Relaxed crystal structures

Sc3TaCo4 (P4/mmm), relaxed in r2SCAN:
{"group": "P4/mmm", "cell": {"a": 3.113, "c": 12.602}, "sites": [["Sc", "1a", 0, 0, 0], ["Sc", "2g", 0, 0, 0.2486], ["Ta", "1b", 0, 0, 0.5], ["Co", "2h", 0.5, 0.5, 0.1275], ["Co", "2h", 0.5, 0.5, 0.3884]]}

Sc2TaOs3 (Cmmm), relaxed in r2SCAN:
{"group": "Cmmm", "cell": {"a": 4.53, "b": 13.538, "c": 3.177}, "sites": [["Sc", "4i", 0, 0.3318, 0], ["Ta", "2a", 0, 0, 0], ["Os", "2c", 0.5, 0, 0.5], ["Os", "4j", 0, 0.1597, 0.5]]}
